Relaxed surfaces of TaMgSrN3 (Cmcm)

Miller indices refer to the conventional cell with roughly a = 3.7 Å, b = 21.2 Å, c = 4.2 Å. A slab's termination, or an adsorbate's site, needn't be the most stable one. Unless it was free, the lattice is the bulk crystal's, which may come from another functional.

A (010) slab (2 Mg, 6 N, 2 Sr and 2 Ta atoms), relaxed in r2SCAN:
12
Lattice="3.7237 0 0 0 4.1927 0 0 0 23.6666" pbc="T T F"
Sr 1.862 3.144 7.714
N 0 1.048 7.812
Ta 0 1.048 9.703
N 0 3.144 9.901
N 1.862 1.048 10.598
Mg 1.862 3.144 10.917
Mg 1.862 1.048 12.75
N 1.862 3.144 13.069
N 0 1.048 13.766
Ta 0 3.144 13.963
N 0 3.144 15.854
Sr 1.862 1.048 15.952

A (001) slab (6 Mg, 18 N, 6 Sr and 6 Ta atoms), relaxed in r2SCAN:
36
Lattice="3.7237 0 0 -1.8619 10.7513 0 0 0 25.8816" pbc="T T F"
Mg 0 9.879 7.535
N 1.862 1.302 7.561
N 1.862 8.797 7.625
Sr 0 6.539 7.794
Ta 0 2.152 7.888
N 0 4.015 7.956
Ta 1.862 8.656 9.607
N 1.862 6.73 9.725
N 0 9.523 9.746
Mg 1.862 0.878 9.785
N 0 1.84 9.798
Sr 1.862 4.127 9.864
Sr 0 6.631 11.829
N 1.862 1.225 11.879
N 0 4.006 11.917
N 1.862 8.836 11.88
Mg 0 9.827 11.856
Ta 0 2.106 12.008
Ta 1.862 8.645 13.874
Mg 1.862 0.924 14.026
N 0 1.915 14.002
N 1.862 6.745 13.964
N 0 9.527 14.002
Sr 1.862 4.12 14.053
Sr 0 6.624 16.018
N 1.862 1.229 16.135
N 1.862 8.912 16.084
Mg 0 9.873 16.097
N 0 4.021 16.157
Ta 0 2.096 16.275
N 1.862 6.736 17.926
Ta 1.862 8.599 17.994
Sr 1.862 4.212 18.087
Mg 1.862 0.872 18.346
N 0 1.954 18.257
N 0 9.45 18.321

A (241) slab (14 Mg, 42 N, 14 Sr and 14 Ta atoms), relaxed in r2SCAN:
84
Lattice="9.1749 0 0 -3.0762 11.2771 0 0 0 26.8231" pbc="T T F"
Sr 6.872 4.088 7.908
N 4.844 6.297 7.936
Ta 0.363 6.35 8.022
N 3.292 9.841 8.02
Mg 3.553 7.891 8.355
N 0.6 4.599 8.562
N -1.347 6.701 8.643
N 7.323 1.777 8.673
Mg 1.379 9.898 8.753
N 1.44 7.509 9.141
Ta 3.784 11.263 9.212
Sr 0.536 2.117 9.4
Sr 3.197 4.701 9.392
Ta 5.823 6.635 9.524
N -0.505 10.297 9.476
Mg -0.587 8.269 9.979
N 5.181 0.115 10.151
N 6 4.877 10.234
N 3.102 2.284 10.263
N 4.039 7.233 10.404
Mg -2.332 10.205 10.447
Ta 3.209 0.44 10.751
N 6.709 8.168 10.895
N 4.889 10.788 10.878
Sr 5.837 2.521 11.004
Sr -0.606 5.163 11.092
Ta 2.149 7.313 11.192
Mg 4.802 8.736 11.608
N 1.359 0.444 11.706
N 2.132 5.521 11.785
N -0.516 2.693 11.858
N 0.218 7.764 11.852
Mg 2.867 10.756 11.981
Ta 8.626 0.872 12.386
N 2.871 8.705 12.531
Sr 2.112 3.046 12.591
Sr 4.806 5.676 12.637
N 4.019 0.049 12.684
Ta -1.71 7.86 12.769
Mg 0.939 9.238 13.217
N 6.725 0.901 13.255
N 7.457 6.04 13.339
N 4.794 3.183 13.484
N 5.526 8.322 13.568
Mg -0.939 11.262 13.607
Ta 4.786 1.363 14.055
N -0.943 9.174 14.139
Sr 7.445 3.547 14.186
Sr 0.964 6.177 14.232
N 0.206 0.518 14.292
Ta 3.625 8.351 14.437
Mg 6.308 9.745 14.842
N 2.858 1.459 14.971
N 0.944 3.702 15.038
N 3.592 6.53 14.965
N 1.718 8.779 15.117
Mg 7.449 0.487 15.215
Ta 0.927 1.91 15.631
Sr 3.682 4.06 15.731
Sr 6.414 6.702 15.819
N 5.543 1.055 15.928
N 4.286 9.712 15.946
Ta -0.132 8.783 16.072
N 8.212 1.99 16.419
Mg 2.332 10.295 16.376
N 6.251 4.346 16.589
N -0.026 6.939 16.56
N -2.105 9.108 16.672
Mg 3.663 0.954 16.844
Ta 6.428 2.588 17.299
N 0.505 10.203 17.347
Sr -0.121 4.522 17.431
Sr 2.54 7.106 17.424
Ta 5.391 9.238 17.611
N 1.637 1.714 17.682
Mg -1.379 10.602 18.07
N 4.423 2.522 18.18
N 4.928 7.446 18.15
N 2.476 4.624 18.262
Mg 8.698 1.332 18.468
Ta 2.713 2.873 18.801
N 5.883 10.659 18.803
N 7.407 2.926 18.887
Sr 5.379 5.135 18.915

A (110) slab (6 Mg, 18 N, 6 Sr and 6 Ta atoms), relaxed in r2SCAN:
36
Lattice="4.1927 0 0 0 10.9113 0 0 0 25.7512" pbc="T T F"
N 3.144 2.605 7.555
Ta 1.048 2.863 7.831
N 1.048 4.56 8.545
Sr 1.048 7.021 8.65
N 3.144 10.046 9.064
Mg 3.144 1.252 9.222
Mg 1.048 10.375 9.235
N 1.048 1.604 9.373
Sr 3.144 4.373 9.963
N 3.144 6.954 10.119
Ta 3.144 8.829 10.619
N 1.048 8.95 10.767
N 3.144 1.896 11.313
Ta 1.048 2.089 11.449
N 1.048 3.925 11.926
Sr 1.048 6.512 12.182
N 3.144 9.388 12.675
Mg 1.048 9.676 12.749
Mg 3.144 0.6 13.003
N 1.048 0.888 13.076
Sr 3.144 3.764 13.569
N 3.144 6.351 13.825
Ta 3.144 8.187 14.303
N 1.048 8.38 14.439
N 3.144 1.326 14.984
Ta 1.048 1.447 15.132
N 1.048 3.322 15.632
Sr 1.048 5.903 15.789
N 3.144 8.672 16.378
Mg 1.048 9.024 16.529
Mg 3.144 10.812 16.516
N 1.048 0.23 16.688
Sr 3.144 3.255 17.101
N 3.144 5.716 17.206
Ta 3.144 7.413 17.92
N 1.048 7.671 18.196

A (311) slab (18 Mg, 54 N, 18 Sr and 18 Ta atoms), relaxed in r2SCAN:
108
Lattice="11.6891 0 0 -5.1046 12.0836 0 0 0 25.9579" pbc="T T F"
N 5.825 8.927 7.494
Sr 7.644 1.103 7.671
Mg 10.616 2.537 7.731
N 8.787 3.202 7.654
N -2.454 8.051 7.901
Ta 7.245 7.755 7.951
N 0.895 2.764 8.101
N 6.885 5.886 8.424
N 10.386 0.552 8.562
Sr 3.539 8.963 8.695
Ta 7.646 4.108 8.833
Ta -0.76 7.307 8.752
Mg 0.719 0.916 8.893
Sr 3.624 2.26 8.858
N 0.777 8.387 8.902
Mg 6.476 10.356 8.855
N 6.196 2.865 8.998
N -0.097 5.504 9.262
N -3.34 11.276 9.313
Ta 0.934 3.796 9.716
N 7.154 8.415 9.832
Mg -2.727 9.33 9.795
N 2.538 11.686 9.765
N 2.722 4.365 10.029
Sr 4.964 5.377 10.114
Sr 0.282 10.497 10.092
Ta 4.396 12.026 10.152
Mg 8.027 6.635 10.399
N -1.681 7.531 10.516
N 1.533 1.76 10.624
N 5.202 10.345 10.632
N 8.409 4.557 10.723
Mg -1.27 5.481 10.976
Sr 1.656 6.76 10.997
Ta -2.761 12.062 11.022
N 4.174 0.624 11.06
N 4.068 7.719 11.061
Sr 6.426 1.675 11.242
Ta 5.851 8.406 11.342
Mg 9.501 2.999 11.55
N -0.258 3.771 11.574
N 9.864 0.978 11.848
N -2.136 10.066 11.766
N 6.687 6.616 11.96
Mg 0.203 1.798 12.148
Sr 3.098 3.058 12.318
Ta -1.216 8.327 12.297
N 0.543 9.035 12.399
N 5.513 3.966 12.484
Sr 2.921 9.873 12.496
Ta 7.257 4.672 12.579
Mg 5.845 11.237 12.589
N -0.707 6.325 12.839
N -3.911 12.073 12.839
N 8.202 2.927 13.119
N 6.301 9.262 13.119
Ta 0.238 4.58 13.379
Mg -3.454 10.099 13.369
N 1.983 5.286 13.474
Sr -0.53 11.462 13.462
N 6.952 0.217 13.559
Sr 4.397 6.194 13.64
Ta 8.712 0.925 13.661
Mg 7.292 7.453 13.81
N 0.808 2.635 13.998
N -2.368 8.273 14.109
N 4.527 11.269 14.192
N 7.753 5.48 14.384
Mg -2.006 6.253 14.408
Ta 1.644 0.846 14.615
Sr 1.069 7.577 14.716
N 3.427 1.533 14.897
N 3.321 8.627 14.897
Ta 5.152 9.273 14.936
Sr 5.84 2.492 14.961
Mg 8.765 3.77 14.982
N -0.914 4.695 15.235
N 5.963 7.491 15.334
N -2.812 10.99 15.326
N 9.176 1.72 15.442
Mg -0.532 2.616 15.559
Sr 2.531 3.875 15.844
Ta -2.006 9.31 15.806
N 4.773 4.887 15.929
Sr 2.109 10.839 15.866
N 0.341 0.836 16.126
Ta 6.561 5.456 16.242
N -0.147 9.649 16.193
Mg 5.118 12.005 16.163
N 5.731 10.059 16.645
N 7.592 3.747 16.696
N 1.299 6.387 16.96
N 6.718 0.865 17.056
Ta -0.151 5.143 17.125
Sr 3.872 6.992 17.1
Mg 6.776 8.336 17.065
Mg -4.085 10.979 17.103
Ta 8.255 1.945 17.206
Sr 3.956 0.289 17.263
N -2.891 8.7 17.396
N 0.61 3.366 17.534
N 6.601 6.488 17.857
Ta 0.25 1.496 18.007
N 9.949 1.201 18.057
Mg 8.569 6.714 18.227
N -1.292 6.05 18.304
Sr -0.149 8.149 18.287
N 1.67 0.325 18.464

A (130) slab (8 Mg, 24 N, 8 Sr and 8 Ta atoms), relaxed in r2SCAN:
48
Lattice="4.1927 0 0 0 12.1157 0 0 0 28.1108" pbc="T T F"
N 3.144 6.898 7.82
Sr 3.144 9.628 7.886
Ta 1.048 6.946 8.249
Mg 1.048 3.037 8.589
N 3.144 3.041 8.565
N 1.048 8.637 9.1
N 3.144 11.706 9.121
Mg 3.144 4.966 9.292
N 1.048 5.522 9.523
Ta 3.144 1.393 9.761
N 1.048 1.539 9.991
Sr 1.048 11.034 10.471
Sr 3.144 7.886 11.044
N 3.144 5.157 11.442
Ta 1.048 5.302 11.652
N 3.144 1.409 11.906
Mg 1.048 1.679 12.039
N 3.144 10.17 12.296
N 1.048 6.991 12.522
Mg 3.144 3.396 12.722
N 1.048 3.707 12.886
Ta 3.144 11.9 13.12
N 1.048 12.043 13.284
Sr 1.048 9.324 13.79
Sr 3.144 6.225 14.321
N 3.144 3.506 14.827
Ta 1.048 3.65 14.991
N 3.144 11.842 15.225
Mg 1.048 0.038 15.389
N 3.144 8.558 15.589
N 1.048 5.379 15.815
Mg 3.144 1.755 16.072
N 1.048 2.024 16.205
Ta 3.144 10.247 16.459
N 1.048 10.392 16.669
Sr 1.048 7.663 17.067
Sr 3.144 4.516 17.64
N 3.144 1.895 18.119
Ta 1.048 2.04 18.35
N 3.144 10.027 18.587
Mg 1.048 10.583 18.819
N 1.048 3.843 18.99
N 3.144 6.912 19.011
N 1.048 0.392 19.546
Mg 3.144 0.396 19.522
Ta 3.144 8.603 19.862
Sr 1.048 5.921 20.225
N 1.048 8.651 20.291

A (241) slab (14 Mg, 42 N, 14 Sr and 14 Ta atoms), relaxed in r2SCAN:
84
Lattice="9.1749 0 0 -3.0762 11.2771 0 0 0 28.0291" pbc="T T F"
N 3.696 7.307 7.808
Sr -0.431 5.16 8.492
N 4.693 10.961 8.581
Ta 2.046 7.386 8.66
Mg 4.598 8.942 8.704
N -0.107 7.843 8.859
N -0.34 2.816 9.306
Mg 2.794 11 9.345
N 1.931 5.649 9.468
Ta 8.336 1.025 9.799
Sr 4.596 5.753 9.803
N 2.709 8.81 9.911
Sr 2.043 3.147 10.027
N 3.996 0.144 10.13
Ta -1.64 7.855 10.147
N 5.594 8.302 10.477
Mg 0.887 9.366 10.555
N -1.607 6.045 10.716
N 6.665 1.195 10.768
N 4.578 3.345 10.882
Mg 2.235 0.019 11.125
Ta 4.723 1.512 11.371
N 0.286 0.545 11.497
Sr 7.343 3.64 11.471
N -0.94 9.132 11.509
Sr 0.945 6.171 11.75
Ta 3.534 8.399 11.733
Mg 6.263 9.749 12.051
N 3.699 6.597 12.295
N 2.851 1.507 12.411
N 0.942 3.72 12.546
N 1.695 8.741 12.54
Mg 7.474 0.518 12.569
Ta 0.942 1.902 13.042
N 4.411 9.697 13.004
Sr 3.609 4.098 13.166
Sr 6.287 6.699 13.169
N 5.543 1.056 13.289
Ta -0.208 8.865 13.459
Mg 2.443 10.26 13.793
N 8.244 1.875 13.952
N 6.342 4.212 13.972
N -0.243 7.065 14.057
N -2.145 9.402 14.077
Mg 3.655 1.017 14.236
Ta 6.307 2.412 14.57
N 0.556 10.221 14.74
Sr -0.188 4.579 14.86
Sr 2.49 7.179 14.863
N 1.688 1.58 15.026
Ta 5.157 9.375 14.987
N 4.403 2.536 15.489
N 5.157 7.557 15.483
Mg -1.375 10.759 15.46
N 3.248 9.77 15.618
N 2.4 4.681 15.734
Mg -0.164 1.528 15.978
Ta 2.565 2.878 16.296
Sr 5.154 5.106 16.279
N 7.038 2.145 16.52
N 5.812 10.732 16.532
Sr -1.245 7.637 16.558
Ta 1.376 9.765 16.659
Mg 3.864 11.258 16.904
N 1.521 7.932 17.147
N 7.706 5.232 17.313
N -0.566 10.082 17.261
Mg 5.212 1.911 17.474
N 0.505 2.976 17.552
Ta 7.739 3.422 17.882
N 2.103 11.133 17.9
Sr 4.056 8.13 18.002
N 3.389 2.467 18.118
Sr 1.503 5.524 18.226
Ta -2.237 10.252 18.23
N 4.168 5.628 18.561
Mg 3.304 0.277 18.684
N 6.439 8.461 18.723
N 6.206 3.434 19.17
Mg 1.501 2.335 19.325
N 1.406 0.316 19.448
Ta 4.053 3.891 19.369
Sr 6.529 6.117 19.537
N 2.403 3.97 20.221

A (100) slab (12 Mg, 36 N, 12 Sr and 12 Ta atoms), relaxed in r2SCAN:
72
Lattice="4.1927 0 0 0 21.5026 0 0 0 24.7093" pbc="T T F"
N 3.144 1.224 7.684
N 3.144 8.957 7.666
N 1.048 12.546 7.666
N 1.048 20.279 7.684
Mg 1.048 0.878 7.781
Sr 1.048 4.383 7.833
Sr 3.144 17.119 7.833
Mg 3.144 20.625 7.781
Ta 1.048 8.647 7.856
Ta 3.144 12.855 7.856
N 1.048 6.83 8.18
N 3.144 14.673 8.18
N 3.144 4.151 9.259
N 1.048 17.351 9.259
Ta 3.144 2.205 9.401
Ta 1.048 19.298 9.401
N 1.048 2.083 9.518
N 3.144 19.419 9.518
Sr 3.144 6.717 9.618
Mg 3.144 9.848 9.604
Mg 1.048 11.654 9.604
Sr 1.048 14.786 9.618
N 1.048 9.495 9.652
N 3.144 12.008 9.652
Mg 1.048 0.932 11.287
N 3.144 1.225 11.275
N 1.048 20.278 11.275
Mg 3.144 20.57 11.287
Sr 1.048 4.169 11.395
Sr 3.144 17.333 11.395
N 3.144 8.892 11.51
N 1.048 12.61 11.51
Ta 1.048 8.666 11.588
Ta 3.144 12.837 11.588
N 1.048 6.771 11.676
N 3.144 14.732 11.676
N 3.144 3.981 13.033
N 1.048 17.522 13.033
Ta 3.144 2.086 13.121
Ta 1.048 19.417 13.121
N 1.048 1.859 13.2
N 3.144 19.643 13.2
Sr 3.144 6.582 13.314
Sr 1.048 14.921 13.314
N 1.048 9.526 13.434
Mg 3.144 9.819 13.423
Mg 1.048 11.684 13.423
N 3.144 11.976 13.434
Mg 1.048 0.903 15.105
N 3.144 1.257 15.057
Sr 1.048 4.034 15.091
Sr 3.144 17.468 15.091
N 1.048 20.246 15.057
Mg 3.144 20.6 15.105
N 3.144 8.668 15.191
N 1.048 12.835 15.191
Ta 1.048 8.546 15.308
Ta 3.144 12.956 15.308
N 1.048 6.6 15.45
N 3.144 14.903 15.45
N 3.144 3.922 16.53
N 1.048 17.581 16.53
Ta 3.144 2.104 16.853
Sr 3.144 6.368 16.877
Mg 3.144 9.873 16.928
Mg 1.048 11.629 16.928
Sr 1.048 15.135 16.877
Ta 1.048 19.399 16.853
N 1.048 1.794 17.043
N 1.048 9.528 17.026
N 3.144 11.975 17.026
N 3.144 19.708 17.043
